Relaxed point defects in Co3NiSi8 (Pm-3m)

Each is one defect in a periodic cell, named by the atoms that it adds and removes. Nearby atoms may have rearranged, and its site needn't be the most stable one. Unless it was free, the lattice is the bulk crystal's, which may come from another functional.

As in place of one Co atom (AsCo23Ni8Si64), relaxed in r2SCAN:
96
Lattice="10.6473 0 0 0 10.6473 0 0 0 10.6473" pbc="T T T"
Ni 0.003 0.004 0.004
Ni 5.326 0.002 0.002
Co 2.655 2.663 0.009
Co 7.998 2.663 0.009
Ni 0.003 5.322 0.004
Ni 5.326 5.325 0.002
Co 2.669 7.987 0
Co 7.984 7.987 0
Si 1.473 1.215 1.214
Si 9.18 1.214 1.213
Si 1.473 4.112 1.214
Si 9.179 4.113 1.214
Si 4.015 1.341 1.341
Si 6.637 1.341 1.341
Si 4.016 3.985 1.341
Si 6.637 3.985 1.341
Si 1.35 6.697 1.338
Si 3.99 6.672 1.341
Si 6.662 6.673 1.341
Si 9.303 6.697 1.337
Si 1.349 9.276 1.338
Si 3.99 9.302 1.341
Si 6.662 9.302 1.341
Si 9.303 9.276 1.338
Co 2.655 0.009 2.663
Co 7.998 0.009 2.663
As 0.002 2.664 2.663
Co 5.326 2.663 2.663
Co 2.655 5.317 2.663
Co 7.997 5.317 2.663
Co 0.003 7.987 2.662
Co 5.326 7.987 2.663
Si 4.016 1.341 3.985
Si 6.637 1.341 3.985
Si 4.016 3.985 3.985
Si 6.637 3.985 3.985
Si 1.349 6.697 3.988
Si 3.99 6.672 3.985
Si 6.662 6.673 3.985
Si 9.303 6.697 3.988
Si 1.349 9.276 3.988
Si 3.99 9.302 3.985
Si 6.663 9.302 3.985
Si 9.304 9.276 3.988
Si 1.473 1.215 4.112
Si 9.18 1.214 4.112
Si 1.473 4.112 4.112
Si 9.179 4.113 4.112
Ni 0.003 0.004 5.322
Ni 5.326 0.002 5.324
Co 2.655 2.663 5.317
Co 7.997 2.663 5.317
Ni 0.002 5.322 5.322
Ni 5.326 5.325 5.324
Co 2.668 7.987 5.325
Co 7.985 7.987 5.325
Si 1.35 1.338 6.697
Si 3.991 1.341 6.672
Si 6.662 1.341 6.672
Si 9.303 1.338 6.697
Si 1.349 3.988 6.697
Si 3.99 3.986 6.672
Si 6.662 3.986 6.672
Si 9.303 3.988 6.697
Si 1.352 6.671 6.671
Si 3.991 6.67 6.669
Si 6.662 6.67 6.669
Si 9.301 6.672 6.671
Si 1.352 9.303 6.671
Si 3.991 9.304 6.669
Si 6.661 9.304 6.669
Si 9.3 9.303 6.671
Co 2.669 0.001 7.986
Co 7.984 0.001 7.986
Co 0.003 2.663 7.986
Co 5.326 2.664 7.987
Co 2.668 5.326 7.986
Co 7.985 5.326 7.986
Co 0.003 7.987 7.987
Co 5.326 7.986 7.986
Si 1.349 1.338 9.276
Si 3.99 1.341 9.301
Si 6.662 1.341 9.301
Si 9.303 1.338 9.276
Si 1.349 3.988 9.276
Si 3.99 3.986 9.301
Si 6.663 3.986 9.301
Si 9.304 3.988 9.276
Si 1.352 6.672 9.302
Si 3.991 6.67 9.303
Si 6.662 6.67 9.303
Si 9.3 6.672 9.302
Si 1.353 9.302 9.302
Si 3.991 9.304 9.303
Si 6.661 9.304 9.303
Si 9.3 9.302 9.302

As in place of one Ni atom (AsCo24Ni7Si64), relaxed in r2SCAN:
96
Lattice="10.6473 0 0 0 10.6473 0 0 0 10.6473" pbc="T T T"
As 0.002 0.001 0.001
Ni 5.326 0.002 0.001
Co 2.66 2.659 0.001
Co 7.992 2.66 0.001
Ni 0.003 5.325 0.001
Ni 5.326 5.325 0.001
Co 2.661 7.991 0.001
Co 7.992 7.991 0.001
Si 4.011 1.346 1.346
Si 6.642 1.346 1.346
Si 1.347 4.01 1.346
Si 3.99 3.989 1.346
Si 6.662 3.989 1.346
Si 9.305 4.01 1.346
Si 1.347 6.64 1.346
Si 9.305 6.641 1.346
Si 3.991 6.661 1.346
Si 6.662 6.661 1.346
Si 4.011 9.304 1.346
Si 6.642 9.304 1.346
Si 1.456 1.455 1.455
Si 9.196 1.455 1.455
Si 1.456 9.195 1.455
Si 9.196 9.195 1.455
Co 2.661 0.001 2.659
Co 7.992 0.001 2.659
Co 0.003 2.66 2.659
Co 5.326 2.665 2.664
Co 2.666 5.325 2.664
Co 7.986 5.325 2.664
Co 0.003 7.991 2.659
Co 5.326 7.985 2.664
Si 1.347 1.346 4.009
Si 3.99 1.346 3.989
Si 6.662 1.346 3.989
Si 9.305 1.346 4.009
Si 1.347 3.989 3.989
Si 3.987 3.986 3.985
Si 6.666 3.986 3.985
Si 9.305 3.989 3.989
Si 1.347 6.661 3.989
Si 3.987 6.664 3.985
Si 6.666 6.664 3.985
Si 9.305 6.661 3.989
Si 1.347 9.304 4.009
Si 3.99 9.304 3.989
Si 6.662 9.304 3.989
Si 9.305 9.304 4.009
Ni 0.003 0.001 5.325
Ni 5.326 0.002 5.325
Co 2.666 2.665 5.325
Co 7.986 2.665 5.325
Ni 0.003 5.325 5.325
Ni 5.326 5.325 5.325
Co 2.666 7.985 5.325
Co 7.987 7.985 5.325
Si 1.347 1.346 6.64
Si 9.305 1.346 6.64
Si 1.347 9.304 6.64
Si 9.305 9.304 6.64
Si 3.991 1.346 6.66
Si 6.662 1.346 6.66
Si 1.347 3.989 6.66
Si 3.987 3.986 6.664
Si 6.666 3.986 6.664
Si 9.305 3.989 6.66
Si 1.347 6.661 6.66
Si 3.987 6.664 6.664
Si 6.666 6.664 6.664
Si 9.305 6.661 6.66
Si 3.99 9.304 6.66
Si 6.662 9.304 6.66
Co 2.661 0.001 7.99
Co 7.992 0.002 7.99
Co 0.003 2.66 7.99
Co 5.326 2.665 7.985
Co 2.666 5.325 7.985
Co 7.987 5.325 7.985
Co 0.003 7.991 7.99
Co 5.326 7.985 7.985
Si 1.456 1.455 9.194
Si 9.196 1.456 9.194
Si 1.457 9.195 9.194
Si 9.196 9.195 9.194
Si 4.011 1.346 9.304
Si 6.642 1.346 9.304
Si 1.347 4.01 9.304
Si 3.99 3.989 9.304
Si 6.662 3.989 9.304
Si 9.305 4.01 9.304
Si 1.347 6.641 9.304
Si 9.305 6.641 9.304
Si 3.99 6.661 9.303
Si 6.662 6.661 9.304
Si 4.011 9.304 9.304
Si 6.642 9.304 9.304

As in place of one Si atom (AsCo24Ni8Si63), relaxed in r2SCAN:
96
Lattice="10.6473 0 0 0 10.6473 0 0 0 10.6473" pbc="T T T"
Co 2.667 2.666 0
Ni 5.324 5.323 0.002
Co 7.99 7.989 0.002
As 1.337 1.335 1.334
Si 4.044 1.343 1.343
Si 6.666 1.344 1.344
Si 9.249 1.344 1.343
Si 1.344 4.042 1.342
Si 3.987 3.986 1.349
Si 6.668 3.987 1.344
Si 9.307 3.986 1.339
Si 1.345 6.665 1.344
Si 3.988 6.667 1.343
Si 6.668 6.666 1.342
Si 9.305 6.668 1.344
Si 1.345 9.248 1.344
Si 3.987 9.306 1.339
Si 6.669 9.304 1.344
Si 9.305 9.304 1.347
Co 2.667 0 2.665
Co 0.002 2.664 2.664
Co 5.332 2.67 2.669
Co 2.67 5.331 2.669
Co 7.991 5.324 2.661
Co 5.325 7.989 2.661
Co 10.646 7.983 2.669
Co 7.984 10.645 2.669
Si 1.344 1.343 4.042
Si 3.987 1.349 3.985
Si 6.668 1.344 3.987
Si 9.307 1.34 3.985
Si 1.35 3.985 3.985
Si 3.988 3.987 3.987
Si 6.673 3.987 3.986
Si 9.31 3.981 3.98
Si 1.345 6.667 3.987
Si 3.988 6.671 3.986
Si 6.668 6.666 3.981
Si 9.305 6.664 3.986
Si 1.341 9.306 3.986
Si 3.983 9.308 3.981
Si 6.665 9.304 3.986
Si 9.304 9.304 3.988
Ni 5.324 0.002 5.322
Co 2.67 2.669 5.33
Co 7.991 2.662 5.323
Ni 0.004 5.322 5.322
Ni 5.328 5.327 5.326
Co 2.663 7.99 5.323
Co 7.985 7.984 5.326
Ni 10.644 10.643 5.333
Si 1.345 1.344 6.664
Si 3.988 1.344 6.667
Si 6.668 1.343 6.666
Si 9.305 1.344 6.668
Si 1.345 3.987 6.667
Si 3.988 3.987 6.67
Si 6.668 3.982 6.666
Si 9.305 3.987 6.664
Si 1.344 6.666 6.666
Si 3.983 6.667 6.666
Si 6.668 6.667 6.667
Si 9.31 6.666 6.666
Si 1.345 9.304 6.668
Si 3.988 9.304 6.664
Si 6.667 9.309 6.666
Si 9.304 9.303 6.668
Co 7.99 0.002 7.988
Co 5.325 2.662 7.988
Co 10.646 2.669 7.983
Co 2.663 5.324 7.989
Co 7.985 5.327 7.984
Co 0.003 7.988 7.988
Co 5.328 7.985 7.984
Co 2.67 10.645 7.983
Si 1.345 1.344 9.248
Si 3.987 1.34 9.305
Si 6.669 1.344 9.303
Si 9.305 1.347 9.303
Si 1.341 3.986 9.306
Si 3.983 3.982 9.307
Si 6.665 3.987 9.303
Si 9.304 3.988 9.303
Si 1.345 6.668 9.303
Si 3.988 6.664 9.303
Si 6.668 6.667 9.308
Si 9.304 6.669 9.302
Si 1.348 9.303 9.303
Si 3.989 9.304 9.303
Si 6.67 9.303 9.303
Si 9.306 9.305 9.305
Co 7.984 2.669 10.644
Ni 10.644 5.333 10.642
Co 2.67 7.983 10.644
Ni 5.334 10.643 10.642
Ni 10.639 10.638 10.638

Sn in place of one Co atom (Co23Ni8Si64Sn), relaxed in r2SCAN:
96
Lattice="10.6473 0 0 0 10.6473 0 0 0 10.6473" pbc="T T T"
Si 1.525 1.167 1.166
Si 9.128 1.166 1.166
Si 1.524 4.16 1.165
Si 9.129 4.161 1.165
Si 4.025 1.341 1.34
Si 6.628 1.34 1.34
Si 4.024 3.986 1.34
Si 6.628 3.986 1.34
Si 1.351 6.701 1.339
Si 3.999 6.682 1.335
Si 6.653 6.682 1.335
Si 9.302 6.701 1.339
Si 1.351 9.273 1.339
Si 3.999 9.292 1.335
Si 6.653 9.292 1.334
Si 9.301 9.273 1.339
Sn 0.003 2.663 2.663
Co 5.326 2.663 2.663
Co 2.685 5.342 2.663
Co 7.967 5.342 2.663
Co 0.003 7.987 2.662
Co 5.326 7.987 2.663
Co 2.686 10.631 2.663
Co 7.966 10.631 2.663
Si 4.025 1.341 3.986
Si 6.628 1.34 3.986
Si 4.024 3.986 3.985
Si 6.628 3.986 3.986
Si 1.351 6.701 3.986
Si 3.999 6.682 3.991
Si 6.653 6.682 3.991
Si 9.302 6.701 3.986
Si 1.351 9.273 3.986
Si 3.999 9.292 3.991
Si 6.653 9.292 3.991
Si 9.302 9.273 3.986
Si 1.524 1.166 4.16
Si 9.128 1.166 4.16
Si 1.524 4.161 4.16
Si 9.129 4.161 4.16
Co 2.686 2.663 5.342
Co 7.967 2.663 5.342
Ni 0.002 5.345 5.344
Ni 5.326 5.331 5.33
Co 2.669 7.987 5.329
Co 7.983 7.987 5.33
Ni 0.002 10.63 5.343
Ni 5.326 10.643 5.33
Si 1.351 1.339 6.7
Si 3.999 1.335 6.681
Si 6.653 1.335 6.681
Si 9.302 1.339 6.7
Si 1.351 3.987 6.7
Si 3.999 3.992 6.681
Si 6.654 3.992 6.681
Si 9.302 3.987 6.7
Si 1.355 6.679 6.679
Si 3.99 6.671 6.67
Si 6.663 6.671 6.67
Si 9.297 6.679 6.679
Si 1.355 9.295 6.678
Si 3.99 9.303 6.67
Si 6.662 9.303 6.67
Si 9.297 9.295 6.679
Co 0.003 2.663 7.986
Co 5.326 2.664 7.986
Co 2.669 5.33 7.986
Co 7.983 5.33 7.986
Co 0.003 7.988 7.987
Co 5.326 7.986 7.986
Co 2.67 10.644 7.986
Co 7.982 10.644 7.986
Si 1.351 1.34 9.273
Si 3.999 1.335 9.291
Si 6.653 1.335 9.291
Si 9.302 1.34 9.273
Si 1.351 3.987 9.273
Si 3.999 3.992 9.291
Si 6.653 3.992 9.292
Si 9.302 3.987 9.273
Si 1.355 6.679 9.294
Si 3.99 6.671 9.302
Si 6.662 6.671 9.302
Si 9.297 6.679 9.294
Si 1.356 9.295 9.295
Si 3.99 9.303 9.302
Si 6.662 9.303 9.302
Si 9.297 9.295 9.295
Co 2.686 2.663 10.631
Co 7.967 2.663 10.631
Ni 0.002 5.344 10.629
Ni 5.326 5.331 10.643
Co 2.67 7.987 10.644
Co 7.982 7.987 10.643
Ni 0.002 10.631 10.63
Ni 5.326 10.643 10.643

Sn in place of one Ni atom (Co24Ni7Si64Sn), relaxed in r2SCAN:
96
Lattice="10.6473 0 0 0 10.6473 0 0 0 10.6473" pbc="T T T"
Sn 0.002 0.001 0.001
Ni 5.326 0.002 0.001
Co 2.686 2.685 0.001
Co 7.966 2.686 0.001
Ni 0.003 5.325 0.001
Ni 5.326 5.325 0.001
Co 2.687 7.965 0.001
Co 7.965 7.964 0.001
Si 4.018 1.347 1.346
Si 6.635 1.347 1.346
Si 1.348 4.017 1.346
Si 9.305 4.017 1.346
Si 1.348 6.633 1.346
Si 9.304 6.633 1.346
Si 4.018 9.304 1.346
Si 6.634 9.303 1.346
Si 3.999 3.998 1.352
Si 6.653 3.998 1.353
Si 3.999 6.652 1.353
Si 6.653 6.652 1.353
Si 1.505 1.504 1.504
Si 9.148 1.504 1.504
Si 1.505 9.146 1.503
Si 9.147 9.146 1.503
Co 2.687 0.001 2.685
Co 7.966 0.001 2.685
Co 0.003 2.686 2.685
Co 5.326 2.67 2.669
Co 2.671 5.325 2.669
Co 7.981 5.325 2.67
Co 0.003 7.965 2.685
Co 5.326 7.98 2.67
Si 1.348 1.347 4.016
Si 9.305 1.347 4.016
Si 3.999 1.353 3.998
Si 6.653 1.353 3.997
Si 1.354 3.998 3.998
Si 3.988 3.987 3.987
Si 6.664 3.987 3.987
Si 9.298 3.998 3.998
Si 1.354 6.652 3.998
Si 3.988 6.663 3.987
Si 6.664 6.663 3.987
Si 9.298 6.652 3.998
Si 1.348 9.303 4.016
Si 3.999 9.297 3.998
Si 6.653 9.297 3.998
Si 9.305 9.303 4.016
Ni 0.003 0.002 5.325
Ni 5.326 0.002 5.324
Co 2.671 2.67 5.325
Co 7.981 2.67 5.325
Ni 0.003 5.325 5.325
Ni 5.326 5.325 5.325
Co 2.671 7.98 5.325
Co 7.981 7.98 5.325
Si 1.348 1.347 6.633
Si 9.304 1.347 6.633
Si 1.348 9.303 6.633
Si 9.305 9.303 6.633
Si 3.999 1.353 6.652
Si 6.653 1.353 6.651
Si 1.354 3.998 6.652
Si 3.988 3.987 6.663
Si 6.664 3.987 6.662
Si 9.298 3.998 6.651
Si 1.354 6.652 6.652
Si 3.988 6.663 6.662
Si 6.664 6.663 6.662
Si 9.299 6.652 6.652
Si 3.999 9.297 6.651
Si 6.653 9.297 6.651
Co 2.687 0.001 7.964
Co 7.966 0.002 7.964
Co 0.003 2.685 7.964
Co 5.326 2.67 7.98
Co 2.671 5.325 7.98
Co 7.981 5.325 7.979
Co 0.003 7.965 7.965
Co 5.326 7.98 7.979
Si 1.505 1.504 9.146
Si 9.147 1.504 9.145
Si 1.506 9.146 9.146
Si 9.147 9.146 9.146
Si 4.018 1.347 9.303
Si 6.634 1.347 9.303
Si 1.348 4.017 9.303
Si 3.999 3.998 9.297
Si 6.653 3.998 9.297
Si 9.305 4.017 9.303
Si 1.348 6.633 9.303
Si 9.304 6.633 9.303
Si 3.999 6.652 9.297
Si 6.653 6.652 9.297
Si 4.018 9.303 9.303
Si 6.634 9.303 9.303

Sn in place of one Si atom (Co24Ni8Si63Sn), relaxed in r2SCAN:
96
Lattice="10.6473 0 0 0 10.6473 0 0 0 10.6473" pbc="T T T"
Sn 1.324 1.324 1.324
Si 4.055 1.343 1.343
Si 6.661 1.343 1.343
Si 9.233 1.347 1.347
Si 3.999 3.999 1.345
Si 6.664 3.991 1.343
Si 9.288 3.999 1.343
Si 1.343 4.055 1.343
Si 1.343 6.661 1.343
Si 3.991 6.664 1.343
Si 6.665 6.665 1.343
Si 9.297 6.664 1.343
Si 1.347 9.233 1.347
Si 3.999 9.288 1.343
Si 6.664 9.297 1.343
Si 9.287 9.287 1.346
Co 5.331 2.672 2.672
Co 10.579 2.735 2.735
Co 2.672 5.331 2.672
Co 7.974 5.334 2.667
Co 5.334 7.974 2.667
Co 10.64 7.977 2.67
Co 2.735 10.579 2.735
Co 7.977 10.64 2.67
Si 3.999 1.345 3.999
Si 6.664 1.343 3.991
Si 9.288 1.343 3.999
Si 1.345 3.999 3.999
Si 3.988 3.988 3.988
Si 6.664 3.988 3.988
Si 9.271 4.015 4.015
Si 1.343 6.664 3.991
Si 3.988 6.664 3.988
Si 6.666 6.666 3.991
Si 9.3 6.666 3.988
Si 1.343 9.288 3.999
Si 4.015 9.271 4.015
Si 6.666 9.3 3.988
Si 9.301 9.301 3.986
Si 1.343 1.343 4.055
Co 2.672 2.672 5.331
Co 7.974 2.667 5.334
Ni 5.328 5.328 5.328
Ni 10.644 5.335 5.335
Co 2.667 7.974 5.334
Co 7.983 7.983 5.327
Ni 5.335 10.644 5.335
Ni 10.639 10.639 5.331
Si 1.343 1.343 6.661
Si 3.991 1.343 6.664
Si 6.665 1.343 6.665
Si 9.297 1.343 6.664
Si 1.343 3.991 6.664
Si 3.988 3.988 6.664
Si 6.666 3.991 6.666
Si 9.3 3.988 6.666
Si 1.343 6.665 6.665
Si 3.991 6.666 6.666
Si 6.666 6.666 6.666
Si 9.296 6.665 6.665
Si 1.343 9.297 6.664
Si 3.988 9.3 6.666
Si 6.665 9.296 6.665
Si 9.301 9.301 6.662
Co 5.334 2.667 7.974
Co 10.64 2.67 7.977
Co 2.667 5.334 7.974
Co 7.983 5.327 7.983
Co 5.327 7.983 7.983
Co 10.644 7.974 7.974
Co 2.67 10.64 7.977
Co 7.974 10.644 7.974
Si 1.347 1.347 9.233
Si 3.999 1.343 9.288
Si 6.664 1.343 9.297
Si 9.287 1.346 9.287
Si 1.343 3.999 9.288
Si 4.015 4.015 9.271
Si 6.666 3.988 9.3
Si 9.301 3.986 9.301
Si 1.343 6.664 9.297
Si 3.988 6.666 9.3
Si 6.665 6.665 9.296
Si 9.301 6.662 9.301
Si 1.346 9.287 9.287
Si 3.986 9.301 9.301
Si 6.662 9.301 9.301
Si 9.267 9.267 9.267
Co 2.735 2.735 10.579
Co 7.977 2.67 10.64
Ni 5.335 5.335 10.644
Ni 10.639 5.331 10.639
Co 2.67 7.977 10.64
Co 7.974 7.974 10.644
Ni 5.331 10.639 10.639
Ni 10.567 10.567 10.567

Pd in place of one Co atom (Co23Ni8PdSi64), relaxed in r2SCAN:
96
Lattice="10.6473 0 0 0 10.6473 0 0 0 10.6473" pbc="T T T"
Si 1.423 1.263 1.263
Si 4.001 1.341 1.34
Si 6.652 1.341 1.34
Si 9.23 1.263 1.263
Si 4.001 3.986 1.34
Si 6.651 3.986 1.34
Si 1.424 4.064 1.263
Si 9.229 4.064 1.263
Si 1.349 6.679 1.34
Si 3.992 6.674 1.339
Si 6.661 6.674 1.339
Si 9.303 6.679 1.34
Si 1.349 9.295 1.34
Si 3.992 9.3 1.339
Si 6.661 9.3 1.339
Si 9.304 9.295 1.34
Pd 0.003 2.664 2.663
Co 5.326 2.663 2.663
Co 2.681 5.337 2.663
Co 7.972 5.337 2.663
Co 0.002 7.987 2.662
Co 5.326 7.987 2.663
Co 2.68 10.637 2.663
Co 7.973 10.637 2.663
Si 4.001 1.341 3.985
Si 6.651 1.341 3.985
Si 4.002 3.986 3.985
Si 6.651 3.986 3.985
Si 1.349 6.679 3.985
Si 3.992 6.674 3.987
Si 6.661 6.674 3.987
Si 9.303 6.679 3.985
Si 1.349 9.295 3.985
Si 3.991 9.3 3.987
Si 6.661 9.3 3.987
Si 9.304 9.295 3.985
Si 1.423 1.263 4.063
Si 9.23 1.263 4.063
Si 1.424 4.064 4.063
Si 9.229 4.064 4.063
Co 2.68 2.663 5.336
Co 7.972 2.663 5.336
Ni 0.003 5.339 5.338
Ni 5.326 5.329 5.329
Co 2.669 7.987 5.328
Co 7.984 7.987 5.328
Ni 0.003 10.635 5.339
Ni 5.326 10.644 5.329
Si 1.349 1.34 6.679
Si 3.992 1.339 6.674
Si 6.661 1.339 6.674
Si 9.303 1.34 6.679
Si 1.349 3.986 6.679
Si 3.992 3.988 6.673
Si 6.661 3.988 6.673
Si 9.304 3.986 6.679
Si 1.35 6.673 6.672
Si 3.988 6.669 6.669
Si 6.664 6.669 6.669
Si 9.302 6.673 6.672
Si 1.35 9.302 6.672
Si 3.988 9.304 6.669
Si 6.664 9.304 6.669
Si 9.302 9.301 6.672
Co 0.002 2.663 7.986
Co 5.326 2.664 7.987
Co 2.668 5.328 7.986
Co 7.984 5.328 7.986
Co 0.003 7.987 7.987
Co 5.326 7.987 7.986
Co 2.669 10.645 7.986
Co 7.983 10.645 7.986
Si 1.349 1.34 9.294
Si 3.992 1.339 9.299
Si 6.661 1.339 9.3
Si 9.304 1.34 9.294
Si 1.349 3.986 9.294
Si 3.991 3.988 9.299
Si 6.661 3.988 9.3
Si 9.304 3.986 9.294
Si 1.35 6.673 9.301
Si 3.988 6.669 9.304
Si 6.664 6.669 9.304
Si 9.302 6.673 9.301
Si 1.35 9.302 9.301
Si 3.988 9.304 9.304
Si 6.664 9.304 9.304
Si 9.302 9.301 9.301
Co 2.68 2.663 10.636
Co 7.973 2.663 10.636
Ni 0.003 5.339 10.634
Ni 5.326 5.329 10.644
Co 2.669 7.987 10.645
Co 7.983 7.987 10.645
Ni 0.003 10.635 10.634
Ni 5.326 10.644 10.644

Pd in place of one Ni atom (Co24Ni7PdSi64), relaxed in r2SCAN:
96
Lattice="10.6473 0 0 0 10.6473 0 0 0 10.6473" pbc="T T T"
Pd 0.003 0.002 0.001
Ni 5.326 0.001 0.001
Co 2.68 2.679 0.001
Co 7.972 2.679 0.001
Ni 0.003 5.325 0.001
Ni 5.326 5.325 0.001
Co 2.68 7.971 0.001
Co 7.973 7.972 0.001
Si 3.995 1.346 1.346
Si 6.657 1.346 1.346
Si 1.347 3.994 1.346
Si 3.991 3.99 1.349
Si 6.661 3.99 1.349
Si 9.305 3.994 1.346
Si 1.347 6.656 1.346
Si 3.991 6.66 1.349
Si 6.661 6.66 1.349
Si 9.305 6.656 1.346
Si 3.995 9.304 1.346
Si 6.657 9.304 1.346
Si 1.411 1.41 1.41
Si 9.242 1.41 1.41
Si 1.411 9.24 1.41
Si 9.242 9.24 1.41
Co 2.68 0.001 2.679
Co 7.972 0.001 2.678
Co 0.002 2.679 2.679
Co 5.326 2.667 2.667
Co 2.668 5.325 2.667
Co 7.984 5.325 2.667
Co 0.002 7.971 2.679
Co 5.326 7.983 2.667
Si 1.347 1.346 3.994
Si 3.991 1.35 3.99
Si 6.661 1.35 3.99
Si 9.305 1.346 3.994
Si 1.351 3.99 3.99
Si 3.987 3.986 3.986
Si 6.665 3.986 3.986
Si 9.301 3.99 3.99
Si 1.351 6.66 3.99
Si 3.987 6.664 3.986
Si 6.665 6.664 3.986
Si 9.302 6.66 3.99
Si 1.347 9.304 3.994
Si 3.991 9.3 3.99
Si 6.661 9.3 3.989
Si 9.305 9.304 3.994
Ni 0.003 0.001 5.325
Ni 5.326 0.001 5.325
Co 2.668 2.667 5.325
Co 7.984 2.667 5.325
Ni 0.002 5.325 5.325
Ni 5.326 5.325 5.325
Co 2.668 7.983 5.325
Co 7.984 7.983 5.325
Si 1.347 1.346 6.655
Si 3.991 1.35 6.66
Si 6.661 1.35 6.66
Si 9.305 1.346 6.655
Si 1.351 3.99 6.66
Si 3.987 3.986 6.663
Si 6.665 3.986 6.664
Si 9.301 3.99 6.66
Si 1.351 6.66 6.66
Si 3.987 6.664 6.663
Si 6.665 6.664 6.664
Si 9.302 6.66 6.66
Si 1.347 9.304 6.655
Si 3.991 9.3 6.66
Si 6.661 9.3 6.66
Si 9.305 9.304 6.655
Co 2.68 0.001 7.97
Co 7.973 0.001 7.971
Co 0.002 2.679 7.97
Co 5.326 2.667 7.982
Co 2.668 5.325 7.982
Co 7.984 5.325 7.982
Co 0.003 7.971 7.971
Co 5.326 7.983 7.982
Si 1.411 1.41 9.24
Si 9.242 1.41 9.24
Si 1.411 9.24 9.24
Si 9.242 9.241 9.24
Si 3.995 1.346 9.303
Si 6.657 1.346 9.303
Si 1.347 3.994 9.303
Si 3.991 3.99 9.3
Si 6.661 3.99 9.3
Si 9.305 3.994 9.303
Si 1.347 6.656 9.303
Si 3.991 6.66 9.3
Si 6.661 6.66 9.3
Si 9.305 6.656 9.304
Si 3.996 9.304 9.303
Si 6.657 9.304 9.304

Pd in place of one Si atom (Co24Ni8PdSi63), relaxed in r2SCAN:
96
Lattice="10.6473 0 0 0 10.6473 0 0 0 10.6473" pbc="T T T"
Pd 1.318 1.317 1.316
Si 4.004 1.345 1.345
Si 6.669 1.345 1.345
Si 9.291 1.343 1.342
Si 1.346 4.003 1.344
Si 4.006 4.004 1.344
Si 6.668 3.989 1.345
Si 9.291 4 1.349
Si 1.346 6.668 1.345
Si 3.99 6.666 1.345
Si 6.668 6.667 1.344
Si 9.303 6.667 1.344
Si 1.344 9.29 1.342
Si 4.001 9.29 1.349
Si 6.668 9.302 1.344
Si 9.287 9.286 1.348
Co 5.327 2.671 2.67
Co 10.606 2.715 2.714
Co 2.672 5.326 2.67
Co 7.983 5.33 2.666
Co 5.332 7.982 2.666
Co 10.645 7.987 2.669
Co 2.716 10.605 2.715
Co 7.988 10.644 2.669
Si 1.346 1.345 4.002
Si 4.006 1.344 4.004
Si 6.668 1.345 3.988
Si 9.291 1.349 3.999
Si 1.345 4.004 4.004
Si 3.992 3.991 3.991
Si 6.669 3.987 3.986
Si 9.295 3.996 3.995
Si 1.346 6.667 3.988
Si 3.988 6.667 3.986
Si 6.668 6.667 3.983
Si 9.304 6.668 3.987
Si 1.35 9.29 3.999
Si 3.997 9.293 3.996
Si 6.669 9.303 3.987
Si 9.298 9.297 3.992
Co 2.672 2.671 5.325
Co 7.983 2.667 5.33
Ni 5.331 5.329 5.329
Ni 10.646 5.332 5.331
Co 2.668 7.982 5.33
Co 7.984 7.983 5.329
Ni 5.333 10.645 5.331
Ni 10.646 10.645 5.325
Si 1.346 1.345 6.667
Si 3.99 1.345 6.666
Si 6.668 1.344 6.667
Si 9.303 1.345 6.666
Si 1.346 3.989 6.666
Si 3.988 3.987 6.667
Si 6.668 3.983 6.667
Si 9.304 3.987 6.668
Si 1.345 6.667 6.667
Si 3.984 6.667 6.667
Si 6.669 6.667 6.667
Si 9.309 6.666 6.666
Si 1.346 9.302 6.666
Si 3.988 9.303 6.668
Si 6.667 9.307 6.666
Si 9.306 9.305 6.661
Co 5.332 2.667 7.981
Co 10.645 2.67 7.987
Co 2.668 5.33 7.981
Co 7.984 5.33 7.982
Co -0.001 7.982 7.981
Co 5.331 7.983 7.982
Co 2.671 10.644 7.987
Co 7.983 10.645 7.981
Si 1.344 1.343 9.29
Si 4.001 1.349 9.289
Si 6.668 1.345 9.301
Si 9.287 1.348 9.285
Si 1.35 4 9.289
Si 3.997 3.996 9.293
Si 6.669 3.987 9.303
Si 9.298 3.992 9.296
Si 1.346 6.667 9.301
Si 3.988 6.668 9.303
Si 6.667 6.666 9.307
Si 9.306 6.662 9.304
Si 1.349 9.286 9.285
Si 3.993 9.297 9.296
Si 6.663 9.305 9.304
Si 9.285 9.284 9.283
Co 2.716 2.715 10.604
Co 7.988 2.67 10.643
Ni 5.333 5.332 10.644
Ni 10.646 5.326 10.644
Co 2.671 7.987 10.643
Co 7.983 7.982 10.645
Ni 5.327 10.645 10.644
Ni 10.582 10.581 10.581
